Relaxed structures: Fm-3m KF(100) on R-3m LiCoO2(10-14)

5 cells of KF(100) on 4 of LiCoO2(10-14), with [031] along [4-40-1]; the film is strained by −4.4% and −5.0% in the plane and +1.8% along its normal. The learned potential PET-MAD placed the film on the substrate, for up to three pairs of terminations. DFT then relaxed up to 6 Å on each side of the interface, with the rest of the substrate held and the rest of the film rigid, and the same atoms of each slab alone.

The interface (36 Co, 35 F, 35 K, 36 Li and 72 O atoms), relaxed in r2SCAN+rVV10:
214
Lattice="5.6061 5.641 0 -5.6061 5.641 0 0 0 50.4" pbc="T T F"
Li 0.001 0.209 7.698
O -1.399 1.705 7.699
O 1.403 1.705 7.699
Li 0.001 5.85 7.698
Li 2.804 5.85 7.698
Li -2.802 5.85 7.698
O -1.399 7.346 7.699
O 1.403 7.346 7.699
Co -2.802 2.945 7.803
Co 0.001 2.945 7.803
Co 2.804 2.945 7.803
O -4.203 4.269 7.817
O -1.4 4.269 7.817
O 1.403 4.269 7.817
O 4.206 4.269 7.817
Co 0.001 8.586 7.803
O -2.803 3.083 9.629
O 0 3.083 9.629
O 2.803 3.083 9.629
O 0 8.724 9.629
Li -1.404 1.497 9.706
Li 1.399 1.497 9.706
Co -4.205 4.366 9.736
Co -1.401 4.366 9.736
Co 1.402 4.366 9.736
Co 4.205 4.366 9.736
Li -1.404 7.138 9.706
Li 1.399 7.138 9.706
O 0.001 0.011 9.831
O -2.802 5.653 9.831
O 0.001 5.652 9.831
O 2.804 5.652 9.831
Co 0 0.104 11.74
Li -2.803 2.925 11.74
Li 0 2.925 11.74
Li 2.803 2.925 11.74
O -4.205 4.445 11.663
O -1.401 4.445 11.663
O 1.401 4.445 11.663
O 4.205 4.445 11.663
Co -2.803 5.745 11.74
Co 0 5.745 11.74
Co 2.803 5.745 11.74
Li 0 8.566 11.74
O -4.205 7.046 11.816
O -1.401 7.046 11.816
O 1.402 7.046 11.816
O 4.205 7.046 11.816
O 0 0.197 13.651
Co -1.401 1.497 13.728
Co 1.401 1.497 13.728
Li -4.205 4.318 13.728
Li -1.401 4.318 13.728
Li 1.401 4.318 13.728
Li 4.205 4.318 13.728
O -2.803 5.838 13.651
O 0 5.838 13.651
O 2.803 5.838 13.651
Co -1.401 7.138 13.728
Co 1.401 7.138 13.728
O 0 2.798 13.805
O -2.803 8.439 13.805
O 0 8.439 13.805
O 2.803 8.439 13.805
O -1.401 1.59 15.639
O 1.401 1.59 15.639
O -1.401 7.231 15.639
O 1.402 7.231 15.639
Li 0 0.07 15.716
Co -2.803 2.89 15.716
Co 0 2.89 15.716
Co 2.803 2.89 15.716
Li -2.803 5.711 15.716
Li 0 5.711 15.716
Li 2.803 5.711 15.716
Co 0 8.531 15.716
O -1.401 4.191 15.793
O 1.401 4.191 15.793
O -1.401 9.832 15.793
O 1.401 9.832 15.793
O -2.803 2.983 17.627
O 0 2.983 17.627
O 2.803 2.983 17.627
O 0 8.623 17.627
Li -1.401 1.463 17.704
Li 1.401 1.462 17.704
Co -4.205 4.283 17.704
Co -1.401 4.283 17.704
Co 1.402 4.283 17.704
Co 4.205 4.283 17.704
Li -1.401 7.104 17.704
Li 1.401 7.104 17.704
O -2.803 5.583 17.781
O 0 5.584 17.781
O 2.803 5.583 17.781
O 0 11.225 17.781
O -4.202 4.376 19.613
O -1.398 4.375 19.616
O 1.399 4.377 19.615
O 4.202 4.377 19.613
Co 0.001 0.032 19.685
Li -2.813 2.844 19.693
Li -0.01 2.845 19.654
Li 2.811 2.848 19.655
Co -2.798 5.673 19.691
Co 0 5.679 19.701
Co 2.798 5.68 19.695
Li 0.009 8.489 19.698
O -4.201 6.969 19.754
O -1.396 6.977 19.781
O 1.399 6.984 19.796
O 4.199 6.976 19.768
O 0.009 0.121 21.579
O -2.796 5.766 21.591
O -0.008 5.769 21.607
O 2.797 5.767 21.594
Li -1.438 4.224 21.718
Li 1.385 4.262 21.664
Co -4.196 7.054 21.666
Co -1.397 7.069 21.707
Co 1.394 7.067 21.736
Co 4.203 7.051 21.69
Li -1.369 9.89 21.702
O 0.002 2.686 21.753
O -2.803 8.338 21.753
Li 1.42 9.844 21.766
O 2.802 8.348 21.855
O 0.003 8.357 21.856
Li 2.753 5.544 23.535
Li 0.07 11.189 23.543
O -1.363 1.458 23.588
O 1.422 1.516 23.572
Co 0.007 2.816 23.579
Co 2.79 2.876 23.575
Li -2.774 5.53 23.593
Li -0.051 5.539 23.585
O -1.43 7.179 23.624
O 1.374 4.084 23.686
O 1.375 7.123 23.651
O -1.444 9.774 23.694
O -1.374 4.042 23.759
Co 2.827 8.395 23.764
Co -0.022 8.504 23.761
O 1.436 9.735 23.773
F 2.998 8.041 25.726
F -0.169 8.697 25.736
K 4.229 5.546 26.166
K -3.684 4.531 26.419
K 0.929 6.561 26.366
K -0.267 3.385 26.544
K -2.512 7.758 26.504
F 0.75 1.092 26.73
F 2.1 4.398 26.799
F -1.382 5.584 26.795
F -3.629 4.376 29.193
F 4.236 5.558 29.166
F 0.876 6.739 29.176
K -0.278 8.958 29.235
K 0.884 1.04 29.263
F -0.28 3.29 29.277
K 1.972 4.439 29.296
K -1.377 5.562 29.302
F -2.481 7.828 29.278
K 3.127 7.792 29.251
F 0.868 1.044 31.943
K -0.254 3.3 31.943
K -3.617 4.428 31.943
F 1.989 4.428 31.943
F -1.375 5.557 31.943
K 4.231 5.556 31.943
K 0.868 6.685 31.943
K -2.496 7.813 31.943
F 3.11 7.813 31.943
F -0.254 8.941 31.943
K 0.868 1.044 34.628
F -0.254 3.3 34.628
F -3.617 4.428 34.628
K 1.989 4.428 34.628
K -1.375 5.557 34.628
F 4.231 5.556 34.628
F 0.868 6.685 34.628
F -2.496 7.813 34.628
K 3.11 7.813 34.628
K -0.254 8.941 34.628
F 0.868 1.044 37.312
K -0.254 3.3 37.312
K -3.617 4.428 37.312
F 1.989 4.428 37.312
F -1.375 5.557 37.312
K 4.231 5.556 37.312
K 0.868 6.685 37.312
K -2.496 7.813 37.312
F 3.11 7.813 37.312
F -0.254 8.941 37.312
K 0.876 1.05 40.002
F -0.245 3.308 40.005
F -3.608 4.436 40.005
K 1.997 4.435 40.002
K -1.366 5.563 40.002
F 4.24 5.564 40.005
F 0.876 6.693 40.005
F -2.487 7.821 40.005
K 3.118 7.82 40.002
K -0.245 8.948 40.002
F 0.867 1.042 42.672
K -0.254 3.299 42.695
K -3.617 4.427 42.695
F 1.988 4.427 42.672
F -1.376 5.555 42.672
K 4.231 5.555 42.695
K 0.867 6.684 42.695
K -2.496 7.812 42.695
F 3.109 7.812 42.672
F -0.254 8.94 42.672

The strained slab of Fm-3m KF(100) alone (35 F and 35 K atoms), relaxed in r2SCAN+rVV10:
70
Lattice="5.6061 5.641 0 -5.6061 5.641 0 0 0 30.24" pbc="T T F"
F 0.872 1.036 7.077
K -0.249 3.293 7.052
K -3.612 4.422 7.052
F 1.993 4.421 7.077
F -1.371 5.549 7.077
K 4.236 5.55 7.052
K 0.873 6.678 7.052
K -2.491 7.806 7.052
F 3.114 7.806 7.077
F -0.249 8.934 7.077
F -0.249 3.295 9.746
F -3.613 4.423 9.746
F 4.236 5.551 9.746
F 0.872 6.679 9.746
F -2.491 7.807 9.746
K 0.873 1.038 9.75
K 1.994 4.422 9.75
K -1.369 5.55 9.75
K 3.115 7.807 9.75
K -0.248 8.935 9.75
F 0.874 1.037 12.437
K -0.248 3.294 12.437
K -3.611 4.422 12.437
F 1.995 4.422 12.437
F -1.369 5.55 12.437
K 4.237 5.55 12.437
K 0.874 6.678 12.437
K -2.49 7.806 12.437
F 3.116 7.806 12.437
F -0.248 8.935 12.437
K 0.874 1.037 15.121
F -0.248 3.294 15.121
F -3.611 4.422 15.121
K 1.995 4.422 15.121
K -1.369 5.55 15.121
F 4.237 5.55 15.121
F 0.874 6.678 15.121
F -2.49 7.806 15.121
K 3.116 7.806 15.121
K -0.248 8.935 15.121
F 0.874 1.037 17.805
K -0.248 3.294 17.805
K -3.611 4.422 17.805
F 1.995 4.422 17.805
F -1.369 5.55 17.805
K 4.237 5.55 17.805
K 0.874 6.678 17.805
K -2.49 7.806 17.805
F 3.116 7.806 17.805
F -0.248 8.935 17.805
K 0.882 1.044 20.495
F -0.239 3.302 20.498
F -3.603 4.43 20.498
K 2.003 4.428 20.495
K -1.361 5.557 20.495
F 4.246 5.558 20.498
F 0.882 6.686 20.498
F -2.482 7.814 20.498
K 3.124 7.813 20.495
K -0.239 8.941 20.495
F 0.872 1.036 23.166
K -0.248 3.292 23.188
K -3.612 4.421 23.188
F 1.994 4.421 23.166
F -1.37 5.549 23.166
K 4.237 5.549 23.188
K 0.873 6.677 23.188
K -2.49 7.805 23.188
F 3.115 7.805 23.166
F -0.249 8.933 23.166
